Relaxed structures from a DFT study of these cases:
- a Si vacancy with added H near the interface of SiO2 on the polar faces of 4H-SiC
- a Si vacancy near the interface of SiO2 on the polar faces of 4H-SiC

They can include metastable forms and reference structures, such as a clean host or a free molecule. Learned potentials proposed many of the starting structures, and made any amorphous part.

A periodic cell (C91H9O63Si119, charge -2, net moment 1 μB), relaxed in r2SCAN:
282
Lattice="11.0972 0 0 -0.4268 11.089 0 -0.8096 0.6209 25.9901" pbc="T T T"
C 4.059 4.632 0.494
C 4.93 1.631 0.635
C 3.168 7.622 0.616
C 7.959 1.038 0.724
C 1.883 2.379 0.746
C 0.97 5.297 0.717
C 6.156 6.859 0.688
C 8.273 9.024 0.689
C 2.315 10.557 0.746
C 10.848 0.108 0.75
C 10.012 3.049 0.771
C 7.031 3.886 0.764
C 9.181 6.063 0.803
C 0.181 8.285 0.788
C 5.302 9.812 0.769
Si 3.623 2.894 1.229
Si 2.752 5.849 1.167
Si 6.595 2.171 1.342
Si 5.737 5.125 1.289
Si 7.852 7.317 1.346
Si 4.876 8.082 1.327
Si 1.893 8.815 1.337
Si 7.031 10.318 1.266
Si 1.457 0.658 1.372
Si 0.604 3.575 1.378
Si 8.735 4.314 1.385
Si -0.227 6.581 1.427
Si 9.981 9.495 1.369
Si 4.032 11.039 1.356
Si 9.63 1.362 1.487
C 3.619 2.895 3.148
C 2.749 5.839 3.112
C 1.466 0.666 3.245
C 6.594 2.147 3.222
C 0.617 3.605 3.249
C 5.728 5.107 3.182
C 7.875 7.315 3.221
C 4.877 8.068 3.202
C 1.903 8.802 3.218
C 9.999 9.518 3.243
C 7.033 10.309 3.178
C 4.034 11.032 3.227
C 9.601 1.385 3.316
C 8.735 4.351 3.251
C -0.223 6.567 3.274
Si 5.309 3.381 3.839
Si 2.34 4.121 3.818
Si 4.448 6.337 3.821
Si 1.495 7.068 3.847
Si 6.59 8.567 3.834
Si 6.17 0.425 3.86
Si 3.183 1.175 3.853
Si 0.209 1.892 3.918
Si 8.297 2.628 3.89
Si 10.444 4.84 3.89
Si 7.438 5.59 3.852
Si 9.582 7.802 3.883
Si 3.606 9.302 3.863
Si 0.617 10.024 3.876
Si 8.726 10.748 3.894
C 6.17 0.412 5.742
C 3.183 1.171 5.744
C 5.313 3.373 5.73
C 2.342 4.12 5.72
C 7.442 5.593 5.733
C 4.453 6.338 5.713
C 1.493 7.07 5.733
C 6.59 8.562 5.721
C 3.607 9.299 5.745
C 0.2 1.895 5.784
C 8.296 2.628 5.763
C 10.442 4.847 5.761
C 9.588 7.806 5.755
C 0.621 10.029 5.76
C 8.727 10.753 5.764
Si 1.483 0.667 6.406
Si 9.578 1.392 6.393
Si 6.584 2.13 6.388
Si 3.613 2.888 6.391
Si 0.64 3.626 6.384
Si 8.725 4.359 6.38
Si 5.727 5.104 6.359
Si 2.763 5.839 6.381
Si -0.216 6.577 6.376
Si 7.868 7.328 6.361
Si 4.885 8.063 6.381
Si 1.907 8.798 6.388
Si 10.011 9.531 6.402
Si 7.018 10.273 6.4
Si 4.035 11.021 6.395
C 8.729 4.36 8.247
C 5.724 5.104 8.223
C -0.212 6.583 8.242
C 7.871 7.338 8.216
C 1.481 0.671 8.286
C 9.577 1.393 8.256
C 6.582 2.121 8.261
C 3.616 2.885 8.281
C 0.644 3.628 8.253
C 2.757 5.837 8.261
C 4.887 8.063 8.262
C 1.904 8.798 8.26
C 10.014 9.537 8.277
C 7.024 10.275 8.266
C 4.029 11.017 8.267
Si 9.159 6.122 8.839
Si 7.872 0.904 8.937
Si 1.913 2.401 8.93
Si 10.038 3.108 8.859
Si 6.986 3.857 8.85
Si 4.036 4.612 8.923
Si 1.056 5.348 8.917
Si 6.172 6.831 8.885
Si 3.187 7.566 8.912
Si 0.202 8.305 8.908
Si 8.292 9.048 8.911
Si 2.34 10.519 8.921
Si -0.661 11.268 8.915
Si 4.882 1.637 8.957
Si 5.319 9.793 8.969
C 10.056 3.106 10.714
C 6.984 3.839 10.696
C 9.177 6.128 10.683
C 6.314 6.697 10.704
C 7.904 0.927 10.837
C 1.909 2.414 10.83
C 4.036 4.618 10.826
C 1.055 5.341 10.819
C 3.11 7.545 10.778
C 0.191 8.305 10.793
C 8.301 9.054 10.799
C 5.353 9.921 10.758
C 2.331 10.525 10.803
C -0.66 11.282 10.8
C 4.868 1.663 10.876
Si 8.729 4.365 11.11
H 4.091 7.864 11.159
Si 1.484 0.674 11.415
Si 5.764 5.103 11.42
Si -0.248 6.567 11.404
Si 7.873 7.324 11.419
Si 1.901 8.803 11.433
Si 10.009 9.548 11.399
Si 6.979 10.258 11.447
Si 9.593 1.434 11.457
Si 6.608 2.148 11.451
Si 3.607 2.909 11.504
Si 0.607 3.628 11.46
Si 2.768 5.853 11.467
Si 4.058 10.955 11.479
C 8.74 4.348 12.834
C 1.482 0.681 13.274
C 5.815 5.089 13.306
C -0.278 6.54 13.306
C 7.901 7.283 13.321
C 1.888 8.799 13.31
C 10.019 9.566 13.266
C 9.594 1.461 13.434
C 6.624 2.174 13.383
C 0.573 3.632 13.417
C 2.789 5.865 13.365
C 7.025 10.281 13.355
C 4.022 10.981 13.413
C 3.585 2.925 13.466
C 4.925 8.067 13.723
Si 7.635 5.452 13.809
Si 8.357 2.881 13.88
Si 10.2 4.801 13.855
Si 1.435 7.077 13.901
Si 9.6 7.822 13.857
Si 0.624 10.041 13.888
Si 8.727 10.784 13.93
Si 6.168 0.419 13.963
Si 3.178 1.143 13.96
Si 0.232 1.879 13.997
Si 5.354 3.408 13.964
Si 2.261 4.208 14.041
Si 4.565 6.351 13.974
Si 6.617 8.527 14.029
Si 3.59 9.196 14.085
C 8.727 4.406 15.155
H 1.274 7.125 15.352
O 9.614 7.975 15.495
O 0.641 10.226 15.54
O 6.056 0.462 15.593
O 2.96 1.041 15.601
O 5.516 3.527 15.617
O 4.702 6.015 15.611
O 8.793 10.559 15.576
O 0.434 1.671 15.672
O 2.007 4.465 15.674
O 7.077 8.592 15.665
O 3.164 9.044 15.73
Si 8.565 9.043 16.142
Si 1.538 0.545 16.216
H 8.713 4.444 16.242
Si 5.16 4.798 16.547
Si 6.208 0.788 17.141
H 10.391 1.725 17.061
Si 2.416 5.104 17.108
O 2.462 6.718 17.149
Si 3.036 8.248 17.127
O 7.44 1.819 17.331
O 3.864 4.466 17.474
O 6.262 5.181 17.675
O 8.845 8.999 17.723
O 4.884 1.512 17.764
O 4.522 8.209 17.771
O 1.246 11.477 17.826
O 10.021 1.553 17.943
O 6.058 10.459 17.895
O 2.043 9.032 18.161
O 1.489 4.558 18.335
Si 8.613 2.17 18.378
O 8.737 3.789 18.546
Si 5.571 9.085 18.605
O 8.953 6.506 18.713
Si 8.406 8.024 18.922
O 6.793 8.097 18.992
Si 1.468 10.312 18.952
Si 4.539 2.22 19.179
O 2.967 2.567 19.343
Si 5.865 5.028 19.269
O 5.445 3.491 19.534
Si 8.692 5.102 19.491
Si 1.864 3.693 19.659
H 4.834 5.963 19.712
O 0.046 10.062 19.679
O 8.173 1.461 19.773
O 4.861 9.529 19.985
O 7.216 5.248 20.142
O 0.5 3.007 20.214
O 2.501 10.655 20.186
O 4.972 1.137 20.295
O 9.025 8.612 20.291
O 9.784 4.901 20.665
Si 4.059 10.739 20.665
Si 10.072 9.714 20.828
O 2.416 4.652 20.884
Si 8.657 1.186 21.279
Si -0.54 3.626 21.302
O 9.242 11.006 21.344
O 9.494 2.503 21.741
O 1.046 6.711 21.754
O -0.246 9.037 22.084
O 7.333 0.947 22.205
Si 1.64 5.256 22.175
O 4.519 10.649 22.224
O 0.392 4.237 22.507
Si 0.185 7.647 22.755
Si 5.612 11.52 23.058
O 9.958 6.801 23.198
O 2.525 5.517 23.507
O 5.207 1.565 23.823
O 1.136 7.922 24.044
O 8.832 4.458 24.087
O 4.101 3.699 24.212
O 9.767 2.031 24.311
O 5.076 5.989 24.299
O 3.931 8.179 24.259
O 6.67 8.248 24.267
O 2.385 10.115 24.324
O 8.706 10.375 24.323
O 6.162 10.656 24.296
O -0.003 11.235 24.322
O 2.614 1.583 24.357
Si 9.587 5.876 24.464
Si 3.674 5.176 24.604
Si 4.068 2.204 24.746
Si 5.317 7.511 24.815
Si 2.438 8.56 24.763
Si 7.312 9.671 24.83
Si 1.496 11.317 24.899
Si 9.631 11.624 24.881
Si 8.798 3.121 25.039
O 7.443 2.142 25.311
O -0.095 5.666 25.274
O 8.539 6.758 25.342
H 0.991 3.012 25.641
H 6.255 4.494 25.66
H -0.648 8.859 25.683
H 4.46 10.445 25.667

A periodic cell (C91H9O63Si119, charge -1), relaxed in r2SCAN:
282
Lattice="11.0972 0 0 -0.4268 11.089 0 -0.8096 0.6209 25.9901" pbc="T T T"
C 4.06 4.632 0.493
C 4.931 1.631 0.635
C 3.17 7.622 0.616
C 10.85 0.108 0.749
C 7.96 1.038 0.722
C 1.885 2.379 0.745
C 0.971 5.297 0.715
C 6.157 6.859 0.687
C 8.275 9.024 0.688
C 2.317 10.556 0.745
C 10.013 3.048 0.771
C 7.033 3.886 0.763
C 9.182 6.063 0.802
C 0.182 8.285 0.788
C 5.303 9.813 0.768
Si 3.625 2.895 1.224
Si 2.753 5.849 1.161
Si 6.596 2.171 1.337
Si 5.738 5.126 1.284
Si 7.853 7.317 1.341
Si 4.877 8.082 1.322
Si 1.895 8.814 1.332
Si 7.033 10.318 1.26
Si 1.459 0.658 1.368
Si 0.605 3.575 1.373
Si 8.737 4.313 1.38
Si -0.226 6.581 1.423
Si 9.983 9.495 1.365
Si 4.033 11.039 1.351
Si 9.632 1.362 1.483
C 3.62 2.894 3.148
C 2.751 5.839 3.112
C 1.468 0.665 3.245
C 6.595 2.147 3.221
C 0.618 3.605 3.249
C 8.736 4.352 3.25
C 5.729 5.107 3.181
C 7.877 7.316 3.22
C 4.878 8.068 3.201
C 1.905 8.802 3.217
C 10.001 9.518 3.242
C 7.035 10.309 3.177
C 4.035 11.032 3.227
C 9.602 1.385 3.316
C -0.221 6.567 3.273
Si 3.185 1.175 3.848
Si 5.31 3.381 3.833
Si 2.341 4.121 3.812
Si 7.439 5.591 3.846
Si 4.449 6.337 3.814
Si 1.497 7.068 3.842
Si 6.591 8.567 3.827
Si 6.172 0.425 3.853
Si 0.211 1.892 3.913
Si 8.299 2.629 3.883
Si 10.445 4.84 3.884
Si 9.584 7.802 3.877
Si 3.607 9.302 3.856
Si 0.619 10.024 3.87
Si 8.728 10.748 3.888
C 6.172 0.413 5.742
C 3.185 1.169 5.746
C 5.314 3.374 5.729
C 2.344 4.119 5.72
C 7.443 5.594 5.732
C 4.454 6.339 5.713
C 1.494 7.069 5.733
C 6.59 8.562 5.721
C 3.608 9.299 5.745
C 0.202 1.894 5.784
C 8.298 2.629 5.761
C 10.444 4.847 5.76
C 9.59 7.806 5.754
C 0.623 10.028 5.76
C 8.728 10.753 5.764
Si 1.484 0.665 6.401
Si 9.58 1.393 6.385
Si 6.586 2.133 6.377
Si 3.615 2.888 6.384
Si 0.641 3.625 6.379
Si 8.727 4.36 6.372
Si 5.729 5.106 6.351
Si 2.762 5.837 6.374
Si -0.214 6.577 6.369
Si 7.871 7.329 6.352
Si 4.885 8.062 6.367
Si 1.907 8.796 6.382
Si 10.014 9.53 6.395
Si 7.021 10.274 6.388
Si 4.037 11.021 6.385
C 8.73 4.361 8.246
C 5.724 5.107 8.222
C -0.21 6.582 8.242
C 7.875 7.341 8.214
C 1.484 0.668 8.287
C 9.579 1.392 8.254
C 6.583 2.124 8.258
C 3.617 2.882 8.28
C 0.644 3.626 8.253
C 2.757 5.834 8.261
C 4.886 8.059 8.264
C 1.906 8.796 8.262
C 10.017 9.538 8.276
C 7.027 10.278 8.266
C 4.034 11.016 8.271
Si 6.988 3.863 8.842
Si 9.162 6.121 8.832
Si 7.875 0.912 8.922
Si 4.885 1.641 8.944
Si 1.913 2.4 8.926
Si 10.038 3.109 8.854
Si 4.036 4.61 8.917
Si 1.054 5.345 8.913
Si 6.183 6.83 8.878
Si 3.181 7.56 8.909
Si 0.202 8.303 8.905
Si 8.3 9.048 8.903
Si 5.325 9.782 8.926
Si 2.338 10.516 8.919
Si -0.66 11.268 8.911
C 10.05 3.102 10.714
C 6.98 3.85 10.692
C 9.176 6.128 10.68
C 6.314 6.718 10.7
C 7.89 0.932 10.831
C 1.908 2.41 10.83
C 4.035 4.607 10.824
C 1.049 5.337 10.819
C 3.109 7.538 10.779
C 0.19 8.302 10.793
C 8.308 9.055 10.798
C 5.37 9.936 10.76
C 2.327 10.518 10.807
C -0.661 11.281 10.8
C 4.879 1.641 10.87
Si 8.728 4.367 11.111
H 4.09 7.828 11.169
Si 1.478 0.675 11.419
Si 5.754 5.118 11.421
Si -0.25 6.568 11.408
Si 7.876 7.326 11.422
Si 1.894 8.796 11.439
Si 10.018 9.55 11.404
Si 9.594 1.433 11.461
Si 6.603 2.156 11.46
Si 3.6 2.901 11.508
Si 0.602 3.626 11.463
Si 2.758 5.843 11.469
Si 7.019 10.261 11.475
Si 4.022 10.956 11.511
C 8.736 4.35 12.834
C 1.48 0.682 13.276
C 5.812 5.096 13.301
C -0.281 6.541 13.307
C 7.898 7.287 13.321
C 1.885 8.799 13.314
C 10.019 9.568 13.269
C 9.591 1.463 13.436
C 6.62 2.18 13.385
C 0.569 3.633 13.417
C 2.786 5.867 13.366
C 7.027 10.286 13.362
C 4.018 10.983 13.423
C 3.583 2.926 13.466
C 4.924 8.081 13.72
Si 7.633 5.454 13.812
Si 8.355 2.887 13.886
Si 10.197 4.802 13.858
Si 1.43 7.076 13.908
Si 9.6 7.824 13.863
Si 0.622 10.044 13.896
Si 8.734 10.788 13.943
Si 6.168 0.428 13.974
Si 3.17 1.15 13.971
Si 0.231 1.882 14.003
Si 5.35 3.416 13.969
Si 2.255 4.209 14.047
Si 4.56 6.348 13.972
Si 6.628 8.531 14.039
Si 3.575 9.203 14.101
C 8.723 4.41 15.157
H 1.27 7.126 15.357
O 9.607 7.976 15.498
O 0.643 10.229 15.543
O 6.054 0.462 15.596
O 2.956 1.041 15.607
O 5.515 3.55 15.614
O 4.717 6.044 15.605
O 8.79 10.557 15.582
O 0.434 1.673 15.671
O 2.001 4.471 15.673
O 7.073 8.594 15.666
O 3.171 9.037 15.732
Si 1.534 0.547 16.229
H 8.706 4.447 16.243
Si 8.563 9.043 16.156
Si 5.162 4.822 16.551
H 10.393 1.746 17.076
Si 2.406 5.109 17.113
O 2.454 6.724 17.141
Si 3.034 8.249 17.142
Si 6.211 0.784 17.151
O 7.444 1.814 17.327
O 3.862 4.483 17.462
O 6.262 5.202 17.676
O 8.84 8.997 17.731
O 4.884 1.507 17.762
O 4.523 8.207 17.773
O 1.241 11.482 17.833
O 10.019 1.552 17.95
O 6.061 10.45 17.89
O 2.041 9.042 18.16
O 1.485 4.558 18.335
Si 8.61 2.171 18.384
O 8.732 3.791 18.538
Si 5.571 9.083 18.614
O 8.952 6.505 18.712
Si 8.404 8.02 18.935
O 6.791 8.094 18.998
Si 1.464 10.316 18.964
Si 4.541 2.221 19.178
O 2.97 2.573 19.331
Si 5.869 5.032 19.274
O 5.452 3.492 19.515
Si 8.695 5.101 19.492
Si 1.864 3.693 19.663
H 4.833 5.96 19.719
O 0.04 10.063 19.679
O 8.167 1.463 19.776
O 4.854 9.534 19.984
O 7.221 5.248 20.145
O 0.503 3.002 20.215
O 2.498 10.66 20.192
O 4.971 1.141 20.296
O 9.024 8.609 20.299
O 9.791 4.897 20.66
Si 4.056 10.744 20.672
Si 10.07 9.714 20.835
O 2.417 4.654 20.882
Si 8.655 1.187 21.283
Si -0.536 3.623 21.304
O 9.237 11.007 21.345
O 9.495 2.503 21.741
O 1.047 6.713 21.752
O -0.243 9.04 22.087
O 7.333 0.949 22.208
Si 1.641 5.259 22.174
O 4.519 10.65 22.227
O 0.395 4.237 22.507
Si 0.187 7.648 22.755
Si 5.614 11.521 23.061
O 9.96 6.802 23.197
O 2.527 5.521 23.506
O 5.209 1.565 23.828
O 1.136 7.921 24.046
O 8.832 4.459 24.088
O 4.1 3.7 24.211
O 9.769 2.031 24.31
O 5.08 5.988 24.3
O 3.933 8.178 24.258
O 6.674 8.247 24.266
O 2.388 10.116 24.324
O 8.708 10.374 24.323
O 6.162 10.655 24.3
O -0.002 11.233 24.322
O 2.613 1.584 24.358
Si 9.589 5.876 24.462
Si 3.676 5.177 24.6
Si 4.067 2.205 24.744
Si 5.32 7.511 24.811
Si 2.44 8.56 24.759
Si 7.314 9.67 24.827
Si 1.497 11.317 24.895
Si 9.632 11.623 24.878
Si 8.799 3.121 25.035
O 7.445 2.141 25.312
O -0.094 5.663 25.273
O 8.544 6.76 25.342
H 0.993 3.012 25.64
H 6.255 4.495 25.659
H -0.646 8.859 25.683
H 4.461 10.445 25.666

A periodic cell (C91H9O63Si119, charge -3), relaxed in r2SCAN:
282
Lattice="11.0972 0 0 -0.4268 11.089 0 -0.8096 0.6209 25.9901" pbc="T T T"
C 4.059 4.633 0.498
C 4.932 1.631 0.638
C 3.168 7.622 0.621
C 7.959 1.038 0.728
C 1.884 2.379 0.748
C 0.971 5.297 0.722
C 6.156 6.859 0.691
C 8.273 9.024 0.692
C 2.316 10.557 0.749
C 10.848 0.108 0.753
C 10.013 3.05 0.774
C 7.032 3.886 0.768
C 9.181 6.063 0.807
C 0.181 8.285 0.79
C 5.302 9.812 0.771
Si 3.623 2.894 1.238
Si 2.752 5.85 1.179
Si 5.738 5.125 1.3
Si 4.876 8.083 1.337
Si 1.892 8.814 1.346
Si 7.03 10.318 1.276
Si 1.458 0.659 1.38
Si 6.596 2.172 1.351
Si 0.605 3.576 1.387
Si 8.735 4.314 1.393
Si -0.227 6.581 1.435
Si 7.852 7.317 1.355
Si 9.982 9.495 1.378
Si 4.033 11.038 1.364
Si 9.63 1.363 1.495
C 3.619 2.895 3.15
C 2.75 5.839 3.115
C 1.466 0.666 3.247
C 6.594 2.146 3.225
C 5.728 5.107 3.185
C 7.875 7.315 3.224
C 4.877 8.068 3.205
C 1.903 8.802 3.22
C 9.998 9.517 3.246
C 7.033 10.309 3.181
C 4.033 11.032 3.23
C 9.6 1.385 3.319
C 0.616 3.606 3.252
C 8.735 4.351 3.255
C -0.223 6.568 3.277
Si 5.309 3.381 3.85
Si 2.34 4.121 3.828
Si 4.449 6.338 3.833
Si 6.59 8.566 3.847
Si 6.169 0.424 3.87
Si 3.183 1.174 3.862
Si 0.208 1.892 3.926
Si 8.296 2.629 3.9
Si 10.444 4.841 3.901
Si 7.437 5.591 3.864
Si 1.496 7.069 3.859
Si 9.582 7.801 3.895
Si 3.606 9.302 3.874
Si 0.617 10.024 3.885
Si 8.726 10.747 3.904
C 6.169 0.411 5.746
C 3.181 1.17 5.746
C 5.312 3.373 5.732
C 2.342 4.12 5.721
C 7.442 5.593 5.738
C 4.455 6.339 5.715
C 1.494 7.07 5.738
C 6.59 8.561 5.724
C 3.609 9.298 5.747
C 0.198 1.896 5.787
C 8.295 2.629 5.767
C 10.442 4.848 5.766
C 9.588 7.805 5.76
C 0.619 10.029 5.761
C 8.725 10.752 5.768
Si 1.48 0.666 6.414
Si 9.575 1.391 6.402
Si 6.582 2.129 6.397
Si 3.612 2.887 6.399
Si 0.64 3.628 6.395
Si 8.724 4.361 6.391
Si 5.726 5.106 6.376
Si 2.767 5.84 6.396
Si -0.212 6.579 6.39
Si 7.865 7.328 6.38
Si 4.886 8.062 6.407
Si 1.91 8.798 6.404
Si 10.011 9.529 6.413
Si 7.014 10.269 6.413
Si 4.033 11.018 6.406
C 5.723 5.102 8.227
C 7.869 7.336 8.224
C 1.475 0.672 8.287
C 9.572 1.392 8.26
C 6.579 2.118 8.264
C 3.613 2.881 8.282
C 0.642 3.631 8.258
C 8.728 4.36 8.253
C 2.765 5.835 8.26
C -0.206 6.584 8.251
C 4.889 8.058 8.263
C 1.907 8.804 8.261
C 10.013 9.536 8.281
C 7.018 10.271 8.272
C 4.026 11.016 8.27
Si 7.865 0.897 8.94
Si 1.91 2.402 8.931
Si 10.036 3.109 8.863
Si 6.981 3.858 8.861
Si 4.037 4.616 8.923
Si 1.07 5.355 8.932
Si 9.16 6.126 8.852
Si 0.212 8.306 8.924
Si 8.287 9.041 8.915
Si 2.336 10.516 8.921
Si -0.666 11.265 8.917
Si 4.877 1.634 8.96
Si 6.166 6.827 8.952
Si 3.192 7.567 8.976
Si 5.305 9.774 8.989
C 10.049 3.098 10.717
C 6.985 3.811 10.703
C 9.199 6.123 10.692
C 6.285 6.713 10.727
C 7.905 0.917 10.842
C 1.902 2.409 10.831
C 4.039 4.62 10.818
C 1.055 5.317 10.832
C 3.031 7.531 10.754
C 0.168 8.32 10.806
C 8.286 9.046 10.799
C 5.339 9.943 10.769
C 2.32 10.529 10.801
C -0.668 11.279 10.803
C 4.856 1.674 10.879
Si 8.723 4.365 11.103
Si 1.479 0.669 11.404
Si 9.587 1.431 11.446
Si 6.605 2.141 11.438
Si 5.785 5.135 11.366
Si 2.788 5.901 11.421
Si -0.235 6.564 11.39
Si 7.836 7.288 11.371
Si 1.93 8.771 11.395
Si 9.989 9.541 11.392
Si 6.966 10.253 11.421
Si 4.049 10.965 11.448
Si 3.603 2.927 11.484
Si 0.6 3.624 11.45
H 4.951 8.151 12.504
C 8.738 4.345 12.832
C 1.475 0.681 13.274
C 5.816 5.083 13.284
C -0.274 6.538 13.308
C 7.902 7.278 13.31
C 1.883 8.802 13.303
C 10.011 9.565 13.271
C 7.022 10.277 13.349
C 9.587 1.459 13.435
C 6.62 2.17 13.387
C 0.567 3.628 13.419
C 2.789 5.864 13.36
C 4.015 10.986 13.409
C 3.58 2.928 13.46
C 4.925 8.074 13.616
Si 10.197 4.801 13.849
Si 7.63 5.449 13.796
Si 9.601 7.816 13.844
Si 6.165 0.419 13.95
Si 3.17 1.152 13.947
Si 8.353 2.881 13.875
Si 5.349 3.412 13.945
Si 4.551 6.299 13.931
Si 1.436 7.077 13.889
Si 0.619 10.04 13.875
Si 8.725 10.784 13.922
Si 0.224 1.879 13.988
Si 2.256 4.206 14.022
Si 6.676 8.534 14.013
Si 3.546 9.236 14.064
C 8.724 4.403 15.153
H 1.28 7.137 15.343
O 9.585 7.966 15.492
O 0.663 10.215 15.539
O 6.055 0.438 15.589
O 2.958 1.045 15.597
O 5.499 3.578 15.605
O 4.745 6.113 15.588
O 8.765 10.55 15.577
O 0.421 1.663 15.671
O 2.014 4.468 15.669
O 7.039 8.582 15.66
O 3.263 9.004 15.712
Si 8.542 9.034 16.131
Si 1.535 0.547 16.201
H 8.71 4.442 16.241
Si 5.173 4.866 16.516
H 10.386 1.711 17.046
Si 6.205 0.77 17.13
Si 2.414 5.118 17.091
O 2.454 6.734 17.146
Si 3.057 8.245 17.122
O 7.426 1.812 17.334
O 3.883 4.532 17.454
O 6.272 5.236 17.656
O 8.815 8.991 17.715
O 4.874 1.484 17.753
O 4.527 8.194 17.802
O 1.238 11.493 17.819
O 10.014 1.548 17.93
O 6.061 10.445 17.895
O 2.065 9.062 18.128
O 1.501 4.572 18.33
Si 8.608 2.163 18.369
O 8.731 3.781 18.544
Si 5.576 9.082 18.622
O 8.954 6.499 18.71
Si 8.405 8.016 18.922
Si 1.477 10.328 18.935
O 6.793 8.092 19.022
Si 4.549 2.222 19.155
Si 5.869 5.039 19.242
O 2.982 2.586 19.324
O 5.468 3.492 19.475
Si 8.691 5.095 19.485
Si 1.875 3.705 19.65
H 4.832 5.953 19.712
O 0.063 10.056 19.673
O 8.177 1.455 19.77
O 4.868 9.544 19.997
O 7.214 5.248 20.132
O 0.512 3.013 20.202
O 2.51 10.671 20.17
O 4.978 1.157 20.291
O 9.044 8.603 20.281
O 9.783 4.892 20.66
Si 4.064 10.76 20.665
Si 10.086 9.707 20.822
O 2.423 4.656 20.882
Si 8.664 1.179 21.274
Si -0.531 3.622 21.295
O 9.247 10.997 21.332
O 9.511 2.491 21.731
O 1.046 6.707 21.753
O -0.238 9.033 22.081
O 7.34 0.947 22.201
Si 1.646 5.256 22.177
O 4.515 10.671 22.224
O 0.4 4.231 22.499
Si 0.188 7.644 22.761
Si 5.617 11.53 23.063
O 9.959 6.799 23.2
O 2.529 5.517 23.507
O 5.216 1.579 23.825
O 1.141 7.918 24.044
O 8.838 4.455 24.087
O 4.093 3.7 24.212
O 9.766 2.03 24.31
O 5.074 5.991 24.299
O 3.931 8.179 24.261
O 6.667 8.252 24.268
O 2.379 10.112 24.325
O 8.705 10.377 24.324
O 6.164 10.657 24.292
O -0.002 11.239 24.323
O 2.623 1.576 24.355
Si 9.588 5.875 24.471
Si 3.674 5.177 24.614
Si 4.071 2.206 24.755
Si 5.316 7.512 24.823
Si 2.439 8.56 24.773
Si 7.312 9.673 24.838
Si 1.496 11.316 24.906
Si 9.632 11.625 24.889
Si 8.8 3.121 25.046
O 7.446 2.141 25.313
O -0.094 5.671 25.275
O 8.535 6.754 25.342
H 0.991 3.013 25.644
H 6.256 4.494 25.664
H -0.649 8.86 25.686
H 4.461 10.445 25.669
